Relaxed structures from a DFT study of an adlayer of iPr-dad on Si-terminated CoSi2(111)

They can include metastable forms and reference structures, such as a clean host or a free molecule. Learned potentials proposed many of the starting structures, and made any amorphous part.

A slab (C40Co48H80N10Si96), relaxed in rev-vdW-DF2 with the first 72 atoms held:
274
Lattice="13.1029 0 0 -6.5515 11.3475 0 0 0 32.5" pbc="T T F"
Si 4.368 0 6
Si 10.919 0 6
Si 1.092 1.891 6
Si 7.643 1.891 6
Si -2.184 3.783 6
Si 4.368 3.783 6
Si 1.092 5.674 6
Si 7.643 5.674 6
Si -2.184 7.565 6
Si 4.368 7.565 6
Si -5.46 9.456 6
Si 1.092 9.456 6
Co 2.184 0 6.772
Co 8.735 0 6.772
Co -1.092 1.891 6.772
Co 5.46 1.891 6.772
Co 2.184 3.783 6.772
Co 8.735 3.783 6.772
Co -1.092 5.674 6.772
Co 5.459 5.674 6.772
Co -4.368 7.565 6.772
Co 2.184 7.565 6.772
Co -1.092 9.456 6.772
Co 5.459 9.456 6.772
Si 0 0 7.544
Si 6.551 0 7.544
Si 3.276 1.891 7.544
Si 9.827 1.891 7.544
Si 0 3.783 7.544
Si 6.551 3.783 7.544
Si -3.276 5.674 7.544
Si 3.276 5.674 7.544
Si 0 7.565 7.544
Si 6.551 7.565 7.544
Si -3.276 9.456 7.544
Si 3.276 9.456 7.544
Si 2.184 0 9.088
Si 8.735 0 9.088
Si -1.092 1.891 9.088
Si 5.46 1.891 9.088
Si 2.184 3.783 9.088
Si 8.735 3.783 9.088
Si -1.092 5.674 9.088
Si 5.459 5.674 9.088
Si -4.368 7.565 9.088
Si 2.184 7.565 9.088
Si -1.092 9.456 9.088
Si 5.459 9.456 9.088
Co 0 0 9.861
Co 6.551 0 9.861
Co 3.276 1.891 9.861
Co 9.827 1.891 9.861
Co 0 3.783 9.861
Co 6.551 3.783 9.861
Co -3.276 5.674 9.861
Co 3.276 5.674 9.861
Co 0 7.565 9.861
Co 6.551 7.565 9.861
Co -3.276 9.456 9.861
Co 3.276 9.456 9.861
Si 4.368 0 10.633
Si 10.919 0 10.633
Si 1.092 1.891 10.633
Si 7.643 1.891 10.633
Si -2.184 3.783 10.633
Si 4.368 3.783 10.633
Si 1.092 5.674 10.633
Si 7.643 5.674 10.633
Si -2.184 7.565 10.633
Si 4.368 7.565 10.633
Si -5.46 9.456 10.633
Si 1.092 9.456 10.633
Si 6.542 0.003 12.167
Si 3.278 1.885 12.172
Si 9.837 1.887 12.163
Si 0.006 3.794 12.174
Si 6.568 3.805 12.177
Si 3.271 5.646 12.178
Si 9.822 5.653 12.163
Si -0.051 7.558 12.189
Si 6.546 7.564 12.162
Si -3.27 9.472 12.17
Si 3.264 9.458 12.167
Si -6.526 11.329 12.182
Co 1.088 1.905 12.921
Co 7.646 1.903 12.907
Co -2.171 3.765 12.943
Co 1.063 9.447 12.922
Co 4.385 0.011 12.979
Co 10.942 0.008 12.953
Co 4.392 3.74 12.985
Co 1.081 5.689 12.951
Co 7.657 5.714 13.027
Co -2.259 7.554 12.956
Co 4.344 7.561 12.966
Co -5.431 9.417 13.009
Si 2.186 0.014 13.647
Si 8.749 3.78 13.644
Si 5.447 5.675 13.604
Si 5.462 9.442 13.61
Si 2.181 11.342 13.609
Si 2.187 3.799 13.68
Si -1.112 5.677 13.682
Si 2.164 7.571 13.728
Si -1.125 9.428 13.702
Si -1.069 1.902 13.75
Si 5.511 1.866 13.773
Si 8.725 7.565 13.821
Si 7.735 1.9 15.186
Si 1.104 1.96 15.225
Si 1.027 9.443 15.196
Si 4.457 0.041 15.305
Si 10.934 0.055 15.252
Si -2.136 3.712 15.253
Si 4.413 3.666 15.296
Si 1.091 5.663 15.276
Si -2.343 7.473 15.284
Si 4.305 7.536 15.28
Si 7.739 5.801 15.387
Si -5.312 9.358 15.374
Co 5.467 5.631 15.841
Co 5.56 9.414 15.841
Co 2.238 0.039 15.901
Co 8.793 3.841 15.909
Co 2.176 11.337 15.864
Co 2.223 3.777 15.973
Co -1.155 5.631 15.957
Co -1.269 9.384 15.994
Co 2.075 7.621 16.099
Co 5.697 1.786 16.214
Co -1.048 1.903 16.183
Si -6.442 11.337 16.321
Si 6.654 3.84 16.436
Si -0.194 7.537 16.474
Co -4.341 7.585 16.531
Si 3.379 9.504 16.476
Si 3.36 1.855 16.701
Si 9.768 1.916 16.714
Si 3.321 5.672 16.666
Si 0.03 3.888 16.774
Si 0.034 11.005 16.807
Si 6.406 7.416 16.912
Si 9.936 5.456 17.109
Si -3.262 9.749 17.092
H 5.48 10.571 17.934
C 2.05 7.109 18.111
C 2.147 8.507 18.082
H 1.228 9.092 18.139
C 6.426 1.245 18.204
H 7.419 1.71 18.209
C 11.615 1.882 18.198
C 5.368 2.19 18.237
N 3.396 9.147 18.191
H 4.321 4.25 18.277
N 3.176 6.299 18.322
H 1.06 6.685 18.266
N 4.007 1.882 18.378
H 1.253 2.164 18.358
N 10.182 2.222 18.401
H 11.806 0.869 18.544
H 5.745 3.175 18.527
C -3.798 7.061 18.452
C 8.019 7.693 18.453
N -0.183 11.214 18.574
H 2.11 0.732 18.731
N -0.232 3.9 18.674
N 6.76 7.061 18.664
H -2.943 7.715 18.683
H 5.522 5.389 18.785
H 7.976 8.728 18.77
H -5.495 10.593 18.819
N 9.522 5.692 18.858
H 5.768 9.17 18.893
C 5.336 10.17 18.949
H 2.854 3.469 19.046
N -3.521 10.041 18.989
H 3.436 11.081 18.995
C -0.738 2.783 19.071
H 1.394 4.932 19.093
H -0.732 6.509 19.118
C 1.822 1.685 19.158
C 4.68 4.805 19.15
C 3.859 10.089 19.208
H -1.566 9.69 19.307
C 3.097 2.464 19.39
H 1.683 10.792 19.369
H 8.89 1.017 19.462
H -0.079 8.722 19.472
C -4.704 10.356 19.529
H 7.461 2.784 19.613
H 8.72 3.977 19.601
C 0.476 4.756 19.65
C 3.47 5.598 19.567
C 9.473 1.917 19.67
H 2.73 4.817 19.737
H 5.063 7.212 19.74
C 0.654 10.793 19.74
H 5.853 10.799 19.683
H 5.011 4.089 19.892
C -0.113 6.133 19.944
H 4.832 0.565 20.035
H 1.203 1.511 20.039
C 8.445 3.011 20.025
C 6.111 7.106 20.023
C -2.417 9.893 19.952
H -0.623 2.494 20.117
H 0.71 6.83 20.096
H -1.823 3.974 20.238
H -2.297 6.548 20.19
C 0.374 9.361 20.234
C -3.04 5.76 20.257
H 6.906 5.07 20.427
H 1.313 8.886 20.534
H 11.144 0.782 20.551
H 6.187 9.237 20.684
C 3.581 9.729 20.672
C -2.222 11.2 20.676
H 6.648 1.331 20.773
C 10.391 1.52 20.842
C 3.606 2.591 20.849
H -3.542 8.257 20.805
H 3.508 8.652 20.797
H 3.358 0.259 20.943
H 1.322 3.167 20.938
C -2.401 4.573 20.921
C 6.305 5.838 20.92
H -0.671 6.134 20.88
C 3.316 6.347 20.905
H 2.353 6.875 20.911
H -1.793 8.055 20.948
C -4.978 10.537 20.939
C 7.16 0.385 20.971
H 4.672 2.347 20.951
C 0.782 4.106 21.001
H 8.372 6.932 20.956
C 6.393 8.237 21.023
C -2.61 8.779 20.985
H 8.303 3.095 21.113
H -0.271 9.36 21.116
H 2.667 10.181 21.059
H 3.482 3.617 21.21
H 5.354 5.4 21.215
H 4.083 7.059 21.195
H 8.167 0.629 21.305
H 10.916 2.353 21.304
C 9.075 6.197 21.321
H 4.399 10.086 21.307
H 9.959 3.951 21.408
H 7.412 8.221 21.419
N -5.97 11.251 21.386
H 3.052 1.95 21.546
H 9.797 1.066 21.646
H -0.128 3.929 21.581
H 1.384 4.811 21.588
H -4.326 10.02 21.64
H -1.681 11.066 21.616
H -1.758 4.945 21.731
H 8.53 5.337 21.71
H 3.265 5.604 21.715
H 0.117 11.257 21.824
H 6.784 6.114 21.861
H 5.735 8.048 21.888
H -2.633 9.172 22.013
H -3.467 6.633 22.164
H -0.518 1.912 22.693
C -6.236 11.254 22.826
H 5.859 10.799 22.938
H 1.179 1.862 23.235
C 0.202 1.357 23.307
H -5.229 9.402 23.465
C -5.277 10.47 23.727
H -4.256 10.886 23.686
H -0.131 1.395 24.355
H -5.62 10.54 24.769

A slab (C40Co48H80N10Si96), relaxed in rev-vdW-DF2 with the first 72 atoms held:
274
Lattice="13.1029 0 0 -6.5515 11.3475 0 0 0 32.5" pbc="T T F"
Si 4.368 0 6
Si 10.919 0 6
Si 1.092 1.891 6
Si 7.643 1.891 6
Si -2.184 3.783 6
Si 4.368 3.783 6
Si 1.092 5.674 6
Si 7.643 5.674 6
Si -2.184 7.565 6
Si 4.368 7.565 6
Si -5.46 9.456 6
Si 1.092 9.456 6
Co 2.184 0 6.772
Co 8.735 0 6.772
Co -1.092 1.891 6.772
Co 5.46 1.891 6.772
Co 2.184 3.783 6.772
Co 8.735 3.783 6.772
Co -1.092 5.674 6.772
Co 5.459 5.674 6.772
Co -4.368 7.565 6.772
Co 2.184 7.565 6.772
Co -1.092 9.456 6.772
Co 5.459 9.456 6.772
Si 0 0 7.544
Si 6.551 0 7.544
Si 3.276 1.891 7.544
Si 9.827 1.891 7.544
Si 0 3.783 7.544
Si 6.551 3.783 7.544
Si -3.276 5.674 7.544
Si 3.276 5.674 7.544
Si 0 7.565 7.544
Si 6.551 7.565 7.544
Si -3.276 9.456 7.544
Si 3.276 9.456 7.544
Si 2.184 0 9.088
Si 8.735 0 9.088
Si -1.092 1.891 9.088
Si 5.46 1.891 9.088
Si 2.184 3.783 9.088
Si 8.735 3.783 9.088
Si -1.092 5.674 9.088
Si 5.459 5.674 9.088
Si -4.368 7.565 9.088
Si 2.184 7.565 9.088
Si -1.092 9.456 9.088
Si 5.459 9.456 9.088
Co 0 0 9.861
Co 6.551 0 9.861
Co 3.276 1.891 9.861
Co 9.827 1.891 9.861
Co 0 3.783 9.861
Co 6.551 3.783 9.861
Co -3.276 5.674 9.861
Co 3.276 5.674 9.861
Co 0 7.565 9.861
Co 6.551 7.565 9.861
Co -3.276 9.456 9.861
Co 3.276 9.456 9.861
Si 4.368 0 10.633
Si 10.919 0 10.633
Si 1.092 1.891 10.633
Si 7.643 1.891 10.633
Si -2.184 3.783 10.633
Si 4.368 3.783 10.633
Si 1.092 5.674 10.633
Si 7.643 5.674 10.633
Si -2.184 7.565 10.633
Si 4.368 7.565 10.633
Si -5.46 9.456 10.633
Si 1.092 9.456 10.633
Si 6.545 0.001 12.148
Si 3.246 1.888 12.157
Si 9.808 1.873 12.169
Si -0.003 3.767 12.161
Si 6.569 3.789 12.169
Si 9.826 5.607 12.165
Si 3.288 5.657 12.178
Si -0.019 7.539 12.17
Si 6.584 7.62 12.195
Si 3.256 9.446 12.163
Si -3.3 9.492 12.17
Si -6.528 11.318 12.176
Co 1.058 1.892 12.938
Co -2.253 7.554 12.876
Co 1.045 9.445 12.92
Co 4.383 0.039 12.969
Co 7.621 1.892 13.001
Co 4.381 3.74 12.985
Co 10.939 3.711 13.022
Co 1.101 5.654 12.951
Co 7.666 5.7 12.962
Co 4.378 7.58 12.975
Co 4.381 11.329 12.954
Co -5.392 9.508 13.19
Si -1.104 5.669 13.576
Si 5.474 5.674 13.578
Si -1.145 9.419 13.624
Si 2.178 11.323 13.6
Si 5.477 1.903 13.724
Si 2.199 3.785 13.719
Si 8.736 3.78 13.688
Si 2.177 7.559 13.689
Si 5.469 9.453 13.695
Si 2.223 0.088 13.79
Si 12.018 1.816 13.77
Si 8.731 7.541 13.795
Si -2.275 7.359 15.129
Si 4.56 0.028 15.214
Si 1.001 1.973 15.191
Si 0.94 9.373 15.179
Si 10.835 0.023 15.252
Si 7.485 1.816 15.341
Si 10.927 3.534 15.338
Si 4.386 3.639 15.314
Si 1.15 5.589 15.268
Si 7.756 5.68 15.302
Si 4.366 7.577 15.281
Si -5.316 9.285 15.487
Co -1.126 5.51 15.81
Co 5.486 5.648 15.805
Co 2.04 11.282 15.834
Co -1.384 9.322 15.909
Co 2.77 0.999 16.046
Co 8.713 3.703 15.964
Co 2.063 7.577 16.021
Co 5.592 9.585 15.954
Co 2.246 3.678 16.082
Co 12.135 1.593 16.304
Co -4.204 7.423 16.287
Si -0.24 7.455 16.385
Si 3.325 9.482 16.393
Co 5.329 1.784 16.53
Si 6.568 3.795 16.51
Si -0.015 3.777 16.616
Si 3.349 5.658 16.635
Si 9.712 1.791 16.698
Si 6.511 7.448 16.729
Si -0.07 10.97 16.779
Si 0.832 0.034 16.872
Si -3.355 10.21 16.873
Si 9.979 5.291 17.044
Si 3.282 2.332 17.705
C 2.054 7.04 18.038
C 1.884 8.424 17.954
H 0.854 8.786 18.044
H 5.361 10.033 18.026
N 2.914 9.367 18.058
H 1.144 6.458 18.16
C 8.339 7.709 18.189
C 6.231 1.069 18.336
C 11.507 1.43 18.297
H 7.239 1.498 18.256
C -0.437 2.241 18.288
N -0.383 3.665 18.335
H 4.402 4.122 18.276
N 3.292 6.42 18.286
C -3.543 6.979 18.286
H -4.595 8.763 18.337
N 10.168 1.89 18.384
N 7.008 7.279 18.413
H -2.651 7.627 18.38
H 5.41 5.499 18.481
N -0.349 11.003 18.549
H 11.71 0.419 18.639
H 0.476 1.719 18.598
H 1.487 4.418 18.644
N -3.764 10.42 18.592
C 5.275 2.081 18.66
H 7.309 9.857 18.75
H 5.817 3.022 18.784
N 9.733 5.648 18.806
C -5.173 10.784 18.799
C 4.731 4.847 19.023
H 5.216 8.549 18.96
C 5.054 9.62 19.011
H -2.04 9.526 19.104
H -0.374 6.224 19.174
C 3.6 9.865 19.241
N 4.002 2.052 19.338
H 7.516 2.82 19.264
C 0.593 4.266 19.27
H 1.453 10.337 19.31
H 3.421 10.939 19.279
H 8.685 0.856 19.409
H 8.907 3.828 19.387
H 7.038 4.892 19.447
H -0.498 8.476 19.373
H 2.716 4.817 19.519
C 3.506 5.571 19.462
C 9.348 1.708 19.603
H 5.43 6.887 19.608
H -1.848 3.67 19.666
C -2.895 9.9 19.675
C 0.443 10.453 19.703
C 8.457 2.929 19.799
H 5.242 4.361 19.833
C 6.504 6.968 19.756
H 5.635 10.091 19.802
C 0.235 5.628 19.863
H 1.605 2.525 20.026
H 1.156 6.182 20.053
H -1.898 6.328 20.09
H 4.9 0.251 20.224
C -2.706 5.598 20.181
C 7.095 5.658 20.217
H -4.08 8.096 20.168
C -0.038 9.067 20.175
C -5.455 11.134 20.251
C 0.959 3.326 20.387
H 8.143 5.816 20.386
H 2.842 8.207 20.369
C -2.187 4.221 20.539
H 3.54 3.631 20.623
H 0.81 8.487 20.553
C -3.374 8.787 20.604
H 7.074 8.953 20.561
C 3.191 9.22 20.559
C -2.426 10.971 20.633
H 6.979 1.081 20.65
N 0.107 0.375 20.808
C 10.187 1.359 20.841
H 11.202 1.748 20.756
C 3.97 2.643 20.758
H 0.075 2.852 20.818
H 6.153 3.119 20.783
H -0.261 5.555 20.832
C 7.107 0.034 20.925
H 3.284 0.255 20.861
H 8.217 3.089 20.861
C 3.576 6.126 20.898
C 6.708 7.988 20.901
H -2.484 8.218 20.894
H -4.76 10.587 20.89
H 10.295 0.28 20.988
H -0.754 9.15 20.998
H 10.135 3.672 21.052
H 4.32 6.903 21.073
H 2.411 9.755 21.099
H 1.48 3.876 21.182
H 6.638 5.317 21.16
H 4.059 9.159 21.229
H -1.379 4.299 21.273
H 2.608 6.496 21.262
C 5.336 2.81 21.434
H 5.76 8.166 21.429
H 1.547 11.299 21.384
H -3.803 9.169 21.541
H 2.163 1.597 21.599
H 3.844 5.28 21.551
C -3.374 5.983 21.558
H -3.948 6.9 21.631
H -2.089 10.524 21.58
H 7.409 7.605 21.652
H -0.173 11.139 21.704
H 9.719 1.765 21.75
H 5.638 1.887 21.94
C 3.112 2.035 21.901
H 9.124 5.163 21.967
H 5.232 3.581 22.215
H -2.506 6.101 22.231
C 12.995 0.174 22.265
H 5.473 10.986 22.301
H 3.669 1.3 22.497
H -1.04 2.154 22.52
H 2.877 2.875 22.577
H -5.569 9.645 22.666
C -0.318 1.498 23.016
C -5.649 10.67 23.046
H 0.628 2.046 23.131
H -4.646 11.122 23.056
H -0.701 1.279 24.024
H -5.987 10.604 24.091

A slab (C40Co48H80N10Si96), relaxed in rev-vdW-DF2 with the first 72 atoms held:
274
Lattice="13.1029 0 0 -6.5515 11.3475 0 0 0 32.5" pbc="T T F"
Si 4.368 0 6
Si 10.919 0 6
Si 1.092 1.891 6
Si 7.643 1.891 6
Si -2.184 3.783 6
Si 4.368 3.783 6
Si 1.092 5.674 6
Si 7.643 5.674 6
Si -2.184 7.565 6
Si 4.368 7.565 6
Si -5.46 9.456 6
Si 1.092 9.456 6
Co 2.184 0 6.772
Co 8.735 0 6.772
Co -1.092 1.891 6.772
Co 5.46 1.891 6.772
Co 2.184 3.783 6.772
Co 8.735 3.783 6.772
Co -1.092 5.674 6.772
Co 5.459 5.674 6.772
Co -4.368 7.565 6.772
Co 2.184 7.565 6.772
Co -1.092 9.456 6.772
Co 5.459 9.456 6.772
Si 0 0 7.544
Si 6.551 0 7.544
Si 3.276 1.891 7.544
Si 9.827 1.891 7.544
Si 0 3.783 7.544
Si 6.551 3.783 7.544
Si -3.276 5.674 7.544
Si 3.276 5.674 7.544
Si 0 7.565 7.544
Si 6.551 7.565 7.544
Si -3.276 9.456 7.544
Si 3.276 9.456 7.544
Si 2.184 0 9.088
Si 8.735 0 9.088
Si -1.092 1.891 9.088
Si 5.46 1.891 9.088
Si 2.184 3.783 9.088
Si 8.735 3.783 9.088
Si -1.092 5.674 9.088
Si 5.459 5.674 9.088
Si -4.368 7.565 9.088
Si 2.184 7.565 9.088
Si -1.092 9.456 9.088
Si 5.459 9.456 9.088
Co 0 0 9.861
Co 6.551 0 9.861
Co 3.276 1.891 9.861
Co 9.827 1.891 9.861
Co 0 3.783 9.861
Co 6.551 3.783 9.861
Co -3.276 5.674 9.861
Co 3.276 5.674 9.861
Co 0 7.565 9.861
Co 6.551 7.565 9.861
Co -3.276 9.456 9.861
Co 3.276 9.456 9.861
Si 4.368 0 10.633
Si 10.919 0 10.633
Si 1.092 1.891 10.633
Si 7.643 1.891 10.633
Si -2.184 3.783 10.633
Si 4.368 3.783 10.633
Si 1.092 5.674 10.633
Si 7.643 5.674 10.633
Si -2.184 7.565 10.633
Si 4.368 7.565 10.633
Si -5.46 9.456 10.633
Si 1.092 9.456 10.633
Si 6.541 -0.001 12.147
Si 3.245 1.885 12.156
Si 9.812 1.875 12.167
Si -0.006 3.766 12.158
Si 6.568 3.797 12.164
Si 9.823 5.615 12.162
Si 3.288 5.665 12.175
Si -0.032 7.543 12.17
Si 6.583 7.63 12.197
Si 3.256 9.448 12.164
Si -3.303 9.497 12.173
Si -6.531 11.314 12.176
Co 1.055 1.886 12.929
Co 1.094 5.655 12.94
Co -2.274 7.557 12.905
Co 1.041 9.444 12.919
Co 4.381 0.039 12.979
Co 7.621 1.896 12.991
Co 4.38 3.743 12.977
Co 10.939 3.721 13.021
Co 7.663 5.713 12.976
Co 4.381 7.594 12.977
Co 4.384 11.327 12.951
Co -5.397 9.513 13.192
Si -1.11 5.68 13.566
Si 5.466 5.684 13.569
Si -1.147 9.42 13.633
Si 2.181 11.324 13.586
Si 5.476 1.901 13.706
Si 2.195 3.781 13.698
Si 8.733 3.789 13.655
Si 2.179 7.557 13.678
Si 5.475 9.46 13.734
Si 2.222 0.084 13.793
Si 12.011 1.821 13.766
Si 8.712 7.557 13.824
Si 4.569 0.023 15.232
Si 0.999 1.959 15.177
Si 1.144 5.581 15.245
Si -2.321 7.368 15.189
Si 0.953 9.365 15.18
Si 10.837 0.018 15.25
Si 7.476 1.801 15.329
Si 10.919 3.542 15.335
Si 4.392 3.629 15.299
Si 7.746 5.707 15.33
Si 4.379 7.593 15.287
Si -5.356 9.307 15.502
Co -1.134 5.52 15.787
Co 5.496 5.649 15.791
Co 2.049 11.277 15.819
Co 8.697 3.705 15.907
Co -1.367 9.325 15.917
Co 2.774 1 16.044
Co 2.246 3.655 16.049
Co 2.074 7.549 16
Co 5.579 9.601 16.013
Co 12.123 1.614 16.294
Co -4.277 7.469 16.354
Si -0.228 7.458 16.363
Si 3.291 9.474 16.416
Co 5.33 1.781 16.539
Si 6.565 3.784 16.478
Si -0.003 3.781 16.575
Si 3.354 5.619 16.562
Si 9.692 1.793 16.659
Si -0.035 10.97 16.782
Si 0.841 0.08 16.889
Si 9.928 5.351 16.945
Si 6.473 7.429 16.857
Si -3.364 10.187 16.888
Si 3.289 2.371 17.695
H 5.261 10.322 17.901
C 2.055 6.941 17.998
C 1.949 8.33 17.981
H 4.629 4.234 18.11
H 1.131 6.379 18.082
H 0.946 8.757 18.068
N 3.07 9.156 18.092
N 3.282 6.292 18.213
H 7.228 1.486 18.284
C 11.442 1.557 18.271
N 10.117 2.06 18.339
C -0.475 2.322 18.276
N -0.399 3.743 18.286
C -3.629 7.024 18.282
C 8.222 7.706 18.3
C 6.226 1.042 18.357
H -2.747 7.678 18.412
H -4.767 8.767 18.467
N -0.333 10.976 18.549
H 11.594 0.558 18.647
H 0.413 1.785 18.625
H 1.441 4.55 18.611
H 5.568 5.59 18.628
N 6.932 7.165 18.587
N -3.745 10.449 18.609
C 5.264 2.057 18.657
N 9.678 5.665 18.701
H 5.82 2.984 18.77
H 7.308 9.966 18.799
C -5.136 10.865 18.825
H 5.47 8.886 18.895
C 5.094 9.904 18.919
C 4.853 4.857 18.983
H -0.498 6.271 19.085
H -2.033 9.541 19.127
H 7.439 2.903 19.239
C 0.551 4.369 19.227
C 3.627 9.877 19.214
H 1.474 10.254 19.249
H 3.24 10.903 19.212
H 8.661 0.954 19.331
N 3.986 2.078 19.332
H 2.838 4.592 19.35
H -0.508 8.453 19.305
H 8.799 3.942 19.392
C 3.529 5.446 19.372
C 9.3 1.82 19.546
H 5.611 10.53 19.649
H -1.785 3.74 19.694
H 5.308 4.249 19.74
H 5.265 7.199 19.735
C -2.868 9.954 19.699
C 0.48 10.393 19.671
C 8.377 3.016 19.779
C 0.13 5.719 19.795
H 1.611 2.661 19.983
H 1.021 6.316 19.974
H -2.027 6.386 20.034
C 6.333 7.151 19.969
C -2.808 5.618 20.077
C -0.034 9.014 20.119
H 4.985 0.287 20.215
H -4.165 8.275 20.207
C 0.939 3.442 20.344
H 7.192 5.148 20.266
C -5.401 11.262 20.266
C -2.23 4.291 20.517
H 0.8 8.399 20.478
H 6.691 9.284 20.543
H 3.647 3.682 20.636
H 3.903 8.28 20.602
C -3.389 8.88 20.645
C 3.427 9.254 20.584
C -2.335 11.013 20.643
H 7.161 0.988 20.702
H 11.154 1.857 20.71
N 0.138 0.487 20.801
C 10.146 1.446 20.771
C 3.985 2.66 20.758
H 0.067 2.941 20.771
H 6.174 3.061 20.822
H 8.142 3.13 20.847
H -0.367 5.645 20.763
C 6.585 5.873 20.812
C 3.34 6.059 20.773
H 2.503 6.763 20.79
H 3.401 0.3 20.945
H 10.274 0.366 20.863
H -2.552 8.223 20.908
H -0.743 9.093 20.948
H 2.383 9.135 20.879
H -4.684 10.764 20.922
C 0.678 11.268 20.922
H 10.096 3.703 20.986
C 6.61 8.29 20.966
H 1.439 4.005 21.142
H 5.652 5.4 21.107
H 4.207 6.578 21.184
H 8.764 6.824 21.15
H -1.492 4.453 21.311
C 9.442 5.998 21.296
H 3.92 9.874 21.347
H 1.675 11.084 21.338
C 5.353 2.705 21.442
H 2.128 1.674 21.543
H 3.089 5.265 21.494
H 7.503 8.097 21.562
H -3.762 9.292 21.593
H -1.955 10.533 21.557
H 9.668 1.796 21.697
H 8.88 5.139 21.672
H 5.771 8.302 21.681
H -0.044 11.038 21.712
H 5.624 1.724 21.844
H 7.085 6.117 21.751
C 3.065 2.11 21.879
H -2.95 6.291 22.088
C -0.092 0.325 22.26
H 5.27 3.393 22.299
H 5.501 11.118 22.296
H 3.585 1.388 22.523
H -1.079 2.285 22.454
H 2.809 2.97 22.52
H -5.508 9.837 22.715
C -0.346 1.661 22.975
H 0.583 2.238 23.088
C -5.632 10.861 23.082
H -4.644 11.342 23.12
H -0.736 1.457 23.983
H -6.002 10.796 24.116
